Relaxed structures: amorphous SiO2/HfO2 with an oxide layer of 50% B and 50% W

Each slab has the added oxide between SiO2 below and HfO2 above. Learned potentials melted, quenched and relaxed it. DFT then relaxed only its middle, for up to 12 steps.

A slab (B4Hf24O114Si24W4), relaxed in r2SCAN:
170
Lattice="10.5 0 0 0 10.5 0 0 0 30" pbc="T T F"
O 4.05 3.231 5.395
O 6.595 4.036 5.467
O 1.349 4.02 5.647
O 7.47 6.649 5.658
O 6.12 1.372 5.804
O 5.039 7.69 5.813
O 3.249 5.728 5.877
Si 5.555 2.891 5.979
O 6.96 9.418 6.014
Si 2.902 4.169 6.127
O 9.084 4.483 6.066
Si 7.578 5.099 6.231
Si 6.583 7.89 6.294
O 8.576 0.774 6.486
Si 0.034 3.964 6.632
Si 3.808 7.034 6.642
Si 7.029 0.372 6.74
O 2.605 8.134 6.751
O 0.008 2.388 7.019
O 0.534 10.145 6.983
Si 9.966 0.881 7.296
O 5.448 2.96 7.586
Si 1.488 8.949 7.637
O 2.979 3.756 7.718
O 0.316 5.029 7.823
O 6.995 5.216 7.767
O 6.71 7.757 7.918
O 4.504 6.445 8.015
O 0.514 7.755 8.193
O 6.599 0.377 8.365
Si 4.164 3.02 8.543
Si 6.077 6.374 8.485
O 2.411 9.719 8.723
O 9.461 0.794 8.826
Si 0.559 6.25 8.834
O 3.743 1.508 8.951
Si 2.593 0.562 9.626
O 1.994 6.131 9.627
O 1.264 1.512 9.666
Si 6.375 0.011 9.92
O 4.692 3.694 9.923
O 9.894 6.154 9.956
O 5.327 9.252 9.991
O 6.179 6.591 10.065
Si 10.341 0.869 10.158
O 5.862 1.37 10.642
O 0.159 9.884 10.672
Si 5.447 7.845 10.826
O 7.645 10.033 10.825
Si 5.357 2.816 11.131
Si 2.516 6.722 11.054
O 3.998 7.272 11.111
O 2.675 10.44 11.154
O 9.651 1.683 11.362
Si 9.294 6.369 11.437
O 1.583 7.953 11.477
O 8.07 5.33 11.605
O 8.839 7.876 11.655
Si 1.384 9.531 11.682
O 6.525 3.615 11.858
O 0.65 3.637 12.073
B 7.744 4.132 12.128
Si 7.741 8.973 12.073
O 4.151 2.602 12.189
O 2.418 5.57 12.202
O 6.298 8.193 12.151
Si 9.973 2.653 12.598
O 10.359 6.049 12.619
Si 1.056 5.003 12.825
O 8.607 3.433 12.948
O 0.897 9.838 13.172
B 3.979 2.396 13.499
O 8.052 9.613 13.509
O 0.033 2.023 13.988
O 2.718 2.206 13.951
O 5.071 2.389 14.375
O 1.19 4.692 14.423
O 2.965 8.82 14.374
Si 1.418 1.857 14.807
Hf 1.01 9.174 15.04
O 5.624 9.343 14.973
O 8.285 7.288 15.231
O 0.155 7.39 15.178
Hf 7.647 9.19 15.418
B 9.49 6.771 15.457
O 1.508 0.522 15.627
W 4.067 8.863 15.785
O 4.523 7.124 15.853
O 7.117 0.751 16.013
W 5.531 1.569 15.989
O 9.665 5.47 16.07
O 1.436 2.848 16.157
O 9.588 9.811 16.195
O 4.15 0.489 16.28
W 0.827 4.694 16.268
O 2.16 5.679 16.732
O 2.207 8.799 16.724
O 5.508 2.692 17.292
O 6.915 8.434 17.251
O 6.741 5.501 17.409
B 9.709 10.384 17.426
Hf 5.356 7.024 17.735
O 4.438 8.891 17.758
O 0.197 0.689 17.923
O 0.639 4.07 18.062
Hf 1.875 1.867 18.203
O 8.847 10.102 18.468
O 8.679 3.935 18.614
O 3.611 6.708 18.644
O 3.159 3.457 18.666
Hf 2.484 8.568 18.747
O 2.893 0.294 18.784
O 8.825 6.903 18.777
O 1.111 7.048 18.756
Hf 2.184 5.314 19.032
W 7.624 5.347 18.972
Hf 7.429 8.756 19.172
O 6.394 7.035 19.501
O 6.242 10.205 19.698
O 6.318 4.374 19.848
O 0.85 2.023 19.94
O 0.778 9.114 19.984
Hf 10.065 0.227 20.135
Hf 4.425 0.015 20.229
Hf 4.541 3.643 20.247
Hf 9.961 3.582 20.221
Hf 10.225 7.169 20.225
O 0.699 5.244 20.427
O 3.464 8.868 20.599
O 3.838 1.855 20.744
O 8.889 1.856 20.684
O 3.389 5.123 20.688
O 8.688 5.343 20.724
O 8.829 8.853 20.697
O 9.979 0.091 22.347
O 9.978 3.588 22.349
O 4.726 7.085 22.348
O 9.975 7.086 22.342
O 4.731 0.09 22.354
O 4.728 3.587 22.354
O 2.201 0.09 22.547
O 7.448 0.086 22.544
O 2.198 3.587 22.548
O 7.447 3.585 22.547
O 2.195 7.088 22.537
O 7.446 7.087 22.537
Hf 3.315 1.839 22.838
Hf 8.563 1.836 22.831
Hf 3.312 5.339 22.832
Hf 8.562 5.337 22.826
Hf 3.312 8.836 22.829
Hf 8.562 8.836 22.824
Hf 0.725 0.086 23.935
Hf 5.976 0.084 23.939
Hf 0.723 3.587 23.937
Hf 5.976 3.586 23.939
Hf 0.723 7.087 23.929
Hf 5.975 7.084 23.932
O 4.678 1.84 24.318
O 9.926 1.839 24.309
O 4.676 5.34 24.309
O 9.925 5.342 24.305
O 4.678 8.835 24.304
O 9.927 8.838 24.299
O 1.869 1.838 24.362
O 7.12 1.834 24.358
O 1.867 5.34 24.356
O 7.12 5.338 24.354
O 1.869 8.834 24.354
O 7.121 8.832 24.354

A slab (B4Hf24O114Si24W4), relaxed in r2SCAN:
170
Lattice="10.5 0 0 0 10.5 0 0 0 29" pbc="T T F"
O 5.556 5.339 5.028
O 2.915 6.08 5.055
O 4.749 7.971 5.149
O 3.831 10.454 5.068
O 6.627 9.704 5.172
O 1.243 9.675 5.303
Si 4.431 6.442 5.534
O 7.293 3.114 5.581
O 9.223 9.119 5.571
Si 5.069 9.499 5.608
O 1.045 4.351 5.689
O 0.517 7.113 5.687
Si 2.395 0.167 5.866
O 1.891 1.73 5.921
Si 1.555 5.878 5.945
O 9.864 2.401 5.992
Si 6.113 4.17 6.027
Si 0.204 8.68 6.079
Si 7.862 9.688 6.248
Si 0.844 2.901 6.425
O 4.822 3.277 6.499
Si 8.362 2.306 6.558
O 8.015 0.734 6.737
O 4.457 6.346 7.148
O 5.171 9.845 7.207
O 6.718 4.893 7.366
O 2.683 10.059 7.353
O 1.917 5.953 7.526
O 7.599 8.615 7.463
O 0.293 8.938 7.686
O 8.348 3.036 8.029
O 0.941 3.118 8.039
Si 4.509 2.993 8.079
Si 3.371 5.82 8.211
Si 4.021 10.445 8.188
O 3.85 1.557 8.278
Si 7.117 3.914 8.609
O 3.652 4.265 8.628
O 5.914 2.872 8.861
Si 7.662 8.658 9.079
Si 0.12 9.067 9.276
O 0.221 0.17 9.483
Si 0.326 3.472 9.497
O 6.724 7.434 9.543
O 9.863 4.805 9.614
O 3.535 6.587 9.62
O 9.184 8.404 9.58
O 4.225 9.895 9.678
O 7.203 10.038 9.81
O 7.174 4.791 9.934
O 9.959 2.276 10.133
B 9.983 0.95 10.318
O 1.155 8.384 10.341
O 1.545 3.722 10.541
Si 6.921 6.241 10.598
Si 9.558 5.396 11.13
Si 4.05 0.081 11.155
O 4.505 1.625 11.196
Si 3.935 6.376 11.175
Si 7.63 0.14 11.285
O 9.22 0.368 11.292
O 8.351 6.467 11.336
O 5.523 6.205 11.43
O 6.861 1.536 11.527
O 2.505 10.272 11.511
O 0.542 5.93 11.591
Si 2.007 8.748 11.666
Si 1.596 4.674 11.851
O 3.124 5.2 11.938
O 3.326 7.731 11.878
B 5.622 1.871 11.994
O 9.176 4.153 12.107
O 4.947 9.855 12.278
O 7.278 9.582 12.469
B 6.026 9.404 13.014
O 1.021 4.021 13.208
O 1.519 8.506 13.203
O 5.48 2.361 13.254
O 2.621 1.878 13.444
Si 9.921 3.927 13.532
O 4.379 6.664 14.211
O 5.82 8.832 14.201
O 9.503 2.592 14.268
W 2.784 7.487 14.263
W 3.965 2.269 14.429
O 9.481 5.261 14.455
O 1.737 6.19 14.758
O 7.208 6.052 14.879
O 9.654 10.218 15.033
O 3.698 3.817 15.123
B 8.303 5.354 15.257
Hf 5.912 7.357 15.525
O 4.041 0.99 15.723
O 3.053 8.37 15.745
O 10.1 7.614 15.939
Hf 10.138 1.989 16.062
O 1.314 1.133 16.314
O 0.558 3.748 16.313
O 7.483 8.523 16.273
W 9.198 9.091 16.267
Hf 0.455 5.643 16.369
O 8.449 4.795 16.473
O 8.231 0.94 16.753
Hf 2.879 0.749 17.444
O 5.025 6.912 17.381
O 1.923 6.391 17.597
O 1.815 9.419 17.82
O 4.353 9.721 17.916
O 9.741 9.765 17.914
Hf 3.151 7.953 18.017
O 3.809 2.404 18.063
O 9.625 2.439 18.104
O 9.991 5.932 18.123
O 6.328 4.248 18.469
Hf 8.321 4.799 18.516
W 8.336 0.861 18.555
O 7.342 9.847 18.931
O 7.069 1.929 19.154
O 7.453 6.411 19.204
O 1.611 1.027 19.272
Hf 5.57 6.035 19.281
Hf 5.124 2.812 19.372
Hf 0.653 9.521 19.515
Hf 5.477 9.692 19.542
Hf 0.571 2.733 19.6
O 1.568 4.365 19.584
Hf 0.815 6.249 19.592
O 2.031 7.894 19.759
O 4.62 7.856 19.853
O 9.59 0.755 20.003
O 9.99 7.915 20.032
O 4.617 0.869 20.078
O 9.454 4.209 20.064
O 4.383 4.531 20.064
O 0.397 2.627 21.671
O 5.647 2.627 21.669
O 0.398 6.127 21.673
O 5.648 6.128 21.671
O 0.401 9.622 21.675
O 5.649 9.625 21.672
O 3.121 2.635 21.865
O 8.37 2.626 21.863
O 3.119 6.137 21.867
O 8.371 6.13 21.867
O 3.121 9.632 21.866
O 8.372 9.626 21.866
Hf 4.236 0.883 22.152
Hf 9.486 0.877 22.154
Hf 4.235 4.386 22.153
Hf 9.486 4.378 22.153
Hf 4.238 7.884 22.155
Hf 9.49 7.878 22.158
Hf 1.65 2.633 23.255
Hf 6.898 2.626 23.253
Hf 1.65 6.133 23.259
Hf 6.901 6.127 23.256
Hf 1.653 9.631 23.26
Hf 6.901 9.626 23.256
O 0.355 0.883 23.628
O 5.603 0.881 23.627
O 0.354 4.383 23.629
O 5.604 4.381 23.627
O 0.359 7.878 23.634
O 5.609 7.879 23.629
O 2.796 0.884 23.677
O 8.046 0.877 23.678
O 2.797 4.385 23.679
O 8.046 4.375 23.677
O 2.802 7.885 23.686
O 8.05 7.879 23.684

A slab (B4Hf24O114Si24W4), relaxed in r2SCAN:
170
Lattice="10.5 0 0 0 10.5 0 0 0 29" pbc="T T F"
O 7.792 6.409 5.025
O 9.318 0.576 5.138
O 5.131 6.697 5.133
O 4.4 3.028 5.215
O 6.5 4.325 5.178
O 0.735 9.336 5.162
O 9.634 3.344 5.309
O 1.735 3.892 5.4
O 2.828 7.731 5.422
O 7.236 1.981 5.463
O 10.344 5.91 5.516
Si 6.416 5.857 5.599
Si 8.843 1.992 5.798
Si 5.953 2.95 5.779
O 9.013 8.357 5.778
Si 0.259 4.372 5.919
Si 9.833 9.723 5.875
Si 9.035 6.769 5.98
Si 2.049 9.017 6.02
Si 3.193 3.701 6.128
O 2.794 10.474 6.127
Si 3.943 6.858 6.235
O 3.531 5.275 6.609
O 6.294 5.914 7.229
O 3.059 2.506 7.25
O 9.304 1.963 7.367
O 5.747 2.725 7.369
Si 2.815 0.906 7.48
O 0.318 4.396 7.546
O 4.352 7.884 7.472
O 1.593 8.544 7.502
O 9.842 10.011 7.475
O 8.743 6.346 7.553
Si 10.226 0.905 8.201
O 1.346 0.961 8.171
Si 7.461 5.685 8.331
O 3.918 0.04 8.365
O 7.516 4.09 8.648
Si 4.23 8.934 8.739
Si 6.254 3.098 8.832
Si 0.668 4.973 9.016
O 0.954 6.563 9.065
Si 1.452 8.105 9.065
O 2.035 4.251 9.491
O 5.649 8.828 9.534
O 7.192 6.64 9.594
O 2.965 8.376 9.632
O 9.681 0.74 9.696
O 6.574 1.758 9.681
O 5.169 3.972 9.658
O 0.396 8.928 9.991
O 10.021 4.524 10.116
O 8.24 9.001 10.204
Si 6.899 8.084 10.278
O 3.07 2.066 10.446
Si 9.624 9.804 10.483
Si 2.451 3.524 10.859
O 4.712 0.508 11.228
Si 6.075 1.391 11.185
Si 5.156 4.147 11.277
B 3.542 1.212 11.402
Si 10.111 3.845 11.607
O 3.597 4.371 11.653
O 6.224 5.236 11.72
O 1.152 3.393 11.813
O 6.538 7.799 11.841
O 9.152 2.561 11.863
O 5.676 2.767 11.948
O 7.253 0.701 12.014
O 9.67 10.355 12.027
Si 8.747 1.111 12.496
O 2.871 1.173 12.579
O 9.75 4.973 12.723
Si 6.352 6.468 12.761
O 1.544 8.962 13.03
O 4.999 6.389 13.615
O 7.649 6.259 13.725
B 3.334 1.193 13.855
O 8.779 1.244 14.116
O 3.875 2.298 14.412
W 9.362 5.733 14.402
O 10.194 7.211 14.495
O 3.192 0.007 14.572
W 1.98 9.072 14.657
O 2.488 7.367 15.054
O 4.976 8.462 15.12
B 8.265 1.961 15.187
O 6.98 2.32 15.301
O 10.467 4.542 15.295
Hf 4.263 6.419 15.421
O 0.563 9.854 15.487
Hf 5.112 2.834 15.849
O 5.7 4.776 15.775
O 8.443 5.492 16.131
O 9.246 2.143 16.194
O 3.139 4.814 16.289
O 4.838 0.881 16.449
W 5.059 9.613 16.478
O 6.895 9.775 16.557
O 3.095 9.257 16.79
Hf 9.922 0.308 16.867
Hf 9.807 4.234 17.23
Hf 6.793 5.49 17.344
O 5.031 6.711 17.275
O 9.322 8.989 17.468
O 1.164 3.023 17.771
O 4.314 3.061 17.777
O 1.052 5.434 17.785
O 7.75 3.58 17.876
O 7.469 7.393 17.92
W 2.548 4.504 17.971
O 0.798 0.417 18.243
O 5.119 9.097 18.254
O 8.621 0.643 18.444
O 0.828 8.249 18.523
Hf 7.345 9.461 18.512
B 10.03 8.51 18.557
Hf 2.359 9.48 18.581
O 9.192 5.433 18.755
O 3.421 5.659 19.011
O 6.268 0.777 19.172
Hf 7.881 2.262 19.398
O 6.29 5.706 19.413
Hf 4.809 7.214 19.353
O 2.972 0.722 19.487
Hf 4.658 1.947 19.478
Hf 1.207 1.98 19.515
Hf 8.063 6.643 19.706
O 9.257 8.45 19.723
O 9.842 2.807 19.894
O 2.739 3.28 19.858
O 3.185 8.348 19.953
O 6.198 3.148 20.085
O 6.486 8.322 20.083
O 1.091 7.183 21.646
O 4.592 7.184 21.646
O 8.093 7.184 21.648
O 1.091 1.931 21.654
O 4.589 1.932 21.654
O 8.09 1.933 21.656
O 1.092 4.458 21.844
O 4.588 4.458 21.841
O 8.09 4.46 21.844
O 1.091 9.71 21.844
O 4.596 9.711 21.843
O 8.095 9.713 21.84
Hf 2.84 3.341 22.136
Hf 6.339 3.344 22.134
Hf 9.84 3.344 22.135
Hf 2.844 8.595 22.127
Hf 6.345 8.595 22.127
Hf 9.842 8.595 22.13
Hf 1.092 0.678 23.238
Hf 4.594 0.679 23.237
Hf 8.093 0.679 23.238
Hf 1.093 5.931 23.232
Hf 4.59 5.931 23.23
Hf 8.091 5.932 23.232
O 2.839 1.972 23.612
O 6.337 1.976 23.61
O 9.843 1.974 23.61
O 2.84 7.224 23.599
O 6.342 7.227 23.601
O 9.844 7.225 23.604
O 2.842 4.782 23.661
O 6.339 4.786 23.656
O 9.84 4.784 23.659
O 2.844 10.029 23.657
O 6.346 10.032 23.659
O 9.84 10.03 23.662

A slab (B4Hf24O114Si24W4), relaxed in r2SCAN:
170
Lattice="10.5 0 0 0 10.5 0 0 0 30" pbc="T T F"
O 3.676 7.601 5.305
O 3.082 10.198 5.439
O 5.307 5.463 5.52
O 2.122 2.226 5.601
O 2.661 4.949 5.595
O 0.123 4.007 5.797
O 5.762 9.239 5.812
Si 3.829 6.07 5.902
O 0.396 0.261 6.029
O 7.292 7.121 6.045
Si 4.127 9.036 5.984
O 7.866 4.524 6.054
O 8.358 9.813 6.109
Si 1.979 0.696 6.177
O 8.884 2.026 6.155
Si 1.704 3.715 6.158
Si 6.698 5.622 6.401
Si 9.169 3.607 6.479
Si 7.172 8.71 6.478
Si 9.377 0.523 6.607
O 3.804 6.419 7.485
O 4.008 9.13 7.601
O 2.336 0.606 7.772
O 1.901 3.538 7.761
O 6.119 5.39 7.953
O 9.402 3.874 8.064
O 7.287 8.563 8.111
O 9.405 0.626 8.234
O 8.967 6.445 8.348
Si 3.455 10.267 8.596
Si 4.685 5.792 8.676
Si 9.754 5.168 8.969
O 0.86 5.498 9.021
Si 8.414 7.812 9.022
O 4.608 0.813 9.119
Si 2.062 4.394 9.107
O 3.688 4.623 9.171
O 9.729 8.737 9.198
Si 9.628 10.306 9.599
O 4.919 6.759 9.925
O 2.876 9.469 9.877
O 0.448 0.305 10.378
O 7.74 7.427 10.428
O 9.288 4.814 10.471
O 1.856 3.788 10.587
Si 4.869 1.256 10.692
O 8.39 10.387 10.662
O 6.346 1.805 11.027
O 3.921 2.462 11.201
Si 3.308 9.409 11.442
Si 4.575 6.63 11.514
Si 3.104 3.774 11.649
O 4.587 10.41 11.585
O 3.914 5.181 11.801
O 3.619 7.887 11.889
Si 0.697 0.254 11.989
Si 7.485 7.246 12.011
Si 9.009 4.652 12.05
O 7.927 3.476 12.28
O 5.971 6.762 12.302
O 2.091 10.016 12.32
Si 8.432 10.088 12.276
O 0.621 1.764 12.501
Si 6.973 2.196 12.484
O 8.467 6.09 12.589
O 7.702 8.705 12.685
O 9.993 9.924 12.681
O 10.338 4.266 12.886
O 7.784 0.877 13.01
O 2.416 3.565 13.092
Si 0.88 3.113 13.333
O 5.862 2.517 13.618
O 0.753 2.797 14.902
O 4.38 0.194 15.119
Hf 5.215 1.913 15.377
O 2.92 8.857 15.377
B 3.169 10.205 15.525
O 2.201 0.487 16.079
O 9.132 0.557 16.115
O 3.682 2.789 16.074
O 8.687 3.512 16.078
O 7.455 5.516 16.22
O 4.762 6.268 16.204
B 8.649 4.879 16.316
O 1.808 7.028 16.345
Hf 1.766 2.357 16.456
B 2.567 8.191 16.492
O 9.819 5.516 16.633
O 6.755 1.797 16.7
W 8.579 1.885 17.002
O 1.81 4.401 16.981
W 5.987 6.008 17.353
W 0.984 5.85 17.478
O 10.454 2.375 17.69
O 2.898 8.598 17.738
O 6.898 7.536 17.854
O 6.033 4.338 18.102
O 10.479 7.693 18.127
O 8.294 1.626 18.88
O 2.213 6.283 18.881
O 4.835 6.49 19.023
O 5.246 1.196 19.082
O 0.268 5.021 19.123
O 8.487 9.513 19.345
O 0.858 10.037 19.343
Hf 6.294 2.811 19.487
O 8.29 4.026 19.496
Hf 10.112 3.107 19.551
Hf 3.29 8.03 19.577
W 10.196 8.603 19.613
O 5.028 9.044 19.628
O 1.781 2.622 19.807
O 4.315 3.516 19.82
Hf 6.86 8.143 19.76
O 8.812 7.184 20.203
B 3.109 2.957 20.465
O 0.88 7.589 20.61
Hf 4.96 0.266 20.776
Hf 4.763 5.38 20.786
Hf 1.406 5.647 20.809
Hf 8.365 0.438 20.897
Hf 1.497 0.696 20.933
Hf 8.21 5.418 20.933
O 10.082 1.629 20.952
O 6.485 6.617 20.983
O 6.694 1.566 21.108
O 3.359 1.681 21.139
O 2.987 9.64 21.106
O 3.253 6.681 21.155
O 6.475 4.184 21.287
O 6.748 9.542 21.345
O 2.853 4.158 21.364
O 10.128 4.487 21.382
O 9.963 9.581 21.422
O 1.328 0.211 23.006
O 4.828 0.214 23.001
O 8.319 0.213 23.003
O 1.33 5.463 23.011
O 4.832 5.465 23.012
O 8.321 5.464 23.014
O 1.332 2.934 23.199
O 4.829 2.937 23.205
O 8.327 2.937 23.202
O 1.331 8.184 23.202
O 4.833 8.183 23.205
O 8.33 8.183 23.202
Hf 3.081 4.05 23.493
Hf 6.578 4.054 23.496
Hf 10.08 4.05 23.491
Hf 3.083 9.298 23.486
Hf 6.58 9.3 23.486
Hf 10.079 9.299 23.488
Hf 1.33 1.461 24.589
Hf 4.828 1.459 24.589
Hf 8.326 1.463 24.588
Hf 1.331 6.713 24.594
Hf 4.832 6.712 24.599
Hf 8.329 6.714 24.598
O 3.082 0.164 24.959
O 6.575 0.167 24.96
O 10.072 0.166 24.959
O 3.077 2.606 25.018
O 6.578 2.608 25.018
O 10.081 2.607 25.011
O 3.08 5.416 24.968
O 6.577 5.417 24.976
O 10.081 5.416 24.966
O 3.081 7.858 25.016
O 6.583 7.861 25.021
O 10.081 7.859 25.017

A slab (B4Hf24O114Si24W4), relaxed in r2SCAN:
170
Lattice="10.5 0 0 0 10.5 0 0 0 30" pbc="T T F"
O 2.317 4.683 5.308
O 4.77 3.497 5.502
O 10.159 4.002 5.471
O 4.715 6.122 5.579
O 7.372 3.883 5.86
Si 3.841 4.795 5.901
O 1.594 2.268 6.082
Si 1.159 3.825 6.097
O 6.919 7.622 6.112
O 6.469 1.469 6.334
Si 6.066 3.047 6.385
Si 8.874 3.632 6.422
O 2.811 0.039 6.454
O 8.157 9.908 6.455
Si 5.41 7.195 6.589
O 8.982 2.022 6.716
O 4.389 8.449 6.657
O 9.612 7.793 6.869
Si 7.846 0.887 7.011
Si 8.081 8.376 6.996
Si 2.26 1.358 7.231
Si 3.17 9.232 7.348
O 3.602 4.779 7.5
O 1.856 8.238 7.514
O 1.033 4.197 7.683
O 8.996 4.578 7.745
O 3.384 2.216 8.043
O 5.712 3.369 7.957
Si 0.318 7.854 7.99
O 5.585 6.609 8.104
O 1.217 0.791 8.334
Si 4.162 3.597 8.442
O 7.768 0.681 8.597
Si 10.361 4.846 8.598
O 7.567 8.204 8.556
O 3.718 9.927 8.724
O 0.245 6.421 8.763
O 10.392 9.069 8.966
Si 6.37 7.441 9.289
Si 0.558 10.463 9.529
Si 7.292 1.338 9.989
O 7.854 2.856 9.967
O 3.917 3.788 9.988
O 5.44 8.512 10.025
O 9.945 0.936 10.136
O 10.131 4.255 10.076
O 5.695 1.283 10.153
Si 4.046 9.282 10.185
O 7.012 6.595 10.487
O 2.965 8.228 10.732
O 1.555 10.303 10.82
Si 8.899 3.637 10.923
O 2.617 5.789 10.985
B 4.926 1.058 11.261
Si 3.748 4.679 11.308
O 4.199 10.412 11.33
O 7.845 0.617 11.381
Si 9.39 1.053 11.656
O 8.027 4.69 11.735
O 5.258 5.13 11.654
Si 6.757 5.668 11.772
Si 2.492 7.16 11.83
O 9.49 2.617 12.035
O 4.83 1.945 12.28
Si 1.461 0.172 12.415
O 3.133 3.881 12.542
O 1.061 7.498 12.576
O 10.331 0.243 12.682
O 2.208 1.539 12.767
Si 3.511 2.426 13.122
O 3.563 6.97 13.06
O 6.917 6.209 13.307
O 2.034 9.605 13.481
Si 1.237 8.293 14.04
O 9.505 6.399 14.113
B 3.182 6.592 14.334
O 8.114 3.855 14.448
O 3.882 2.561 14.663
W 8.076 5.749 14.726
O 2.16 7.296 14.933
O 3.735 5.544 14.958
O 0.179 8.861 15.153
B 7.156 3.339 15.28
O 6.156 4.123 15.664
O 7.135 7.029 15.729
O 7.285 2.045 15.804
Hf 4.141 4.001 16.02
O 8.926 5.248 16.474
O 4.307 7.598 16.52
O 6.957 10.009 16.52
O 1.206 0.892 16.642
O 2.135 3.764 16.752
Hf 0.141 9.503 17.016
O 3.949 10.268 17.015
O 9.242 0.624 17.176
O 3.842 2.106 17.208
Hf 7.187 8.184 17.247
W 7.541 1.069 17.322
B 4.457 0.94 17.47
O 9.204 8.069 17.539
W 1.83 2.225 17.626
O 1.895 8.771 17.685
W 3.739 8.571 17.791
O 4.716 4.666 17.933
O 5.598 0.898 18.237
Hf 9.318 5.929 18.182
O 7.46 2.53 18.471
O 0.357 2.953 18.537
O 5.597 8.687 18.47
O 7.38 6.656 18.748
O 0.626 6.276 18.803
O 2.42 1.464 19.176
O 3.47 7.26 19.2
O 0.15 10.12 19.204
O 7.694 10.334 19.214
Hf 4.752 5.67 19.487
O 8.813 4.548 19.846
O 3.762 9.84 19.819
Hf 5.714 10.2 19.995
Hf 7.194 3.13 20.375
Hf 10.385 3.24 20.412
Hf 1.812 6.51 20.356
Hf 1.901 10.298 20.376
O 3.255 5.084 20.46
Hf 9.23 10.389 20.519
O 8.782 1.963 20.727
Hf 7.624 7.077 20.695
O 6.251 5.014 20.842
O 8.971 8.405 20.83
O 6.018 1.521 20.939
O 1.284 8.441 20.973
O 6.153 8.363 20.983
O 0.642 1.319 21.062
O 0.674 4.94 21.081
O 2.141 3.206 22.643
O 7.392 3.203 22.646
O 2.137 6.714 22.641
O 7.389 6.702 22.645
O 2.143 10.205 22.639
O 7.395 10.198 22.647
O 4.869 3.205 22.84
O 10.116 3.206 22.835
O 4.864 6.705 22.837
O 10.113 6.707 22.834
O 4.869 10.204 22.84
O 10.118 10.206 22.834
Hf 0.734 1.456 23.124
Hf 5.984 1.454 23.133
Hf 0.73 4.958 23.125
Hf 5.981 4.957 23.131
Hf 0.733 8.456 23.123
Hf 5.982 8.454 23.13
Hf 3.397 3.204 24.227
Hf 8.649 3.203 24.228
Hf 3.393 6.706 24.225
Hf 8.646 6.704 24.227
Hf 3.396 10.203 24.224
Hf 8.651 10.202 24.226
O 2.105 1.457 24.596
O 7.357 1.456 24.602
O 9.797 1.453 24.648
O 2.101 4.96 24.596
O 7.355 4.957 24.601
O 9.795 4.955 24.65
O 2.104 8.461 24.597
O 7.355 8.454 24.603
O 9.797 8.455 24.65
O 4.545 1.454 24.653
O 4.542 4.955 24.653
O 4.544 8.453 24.652
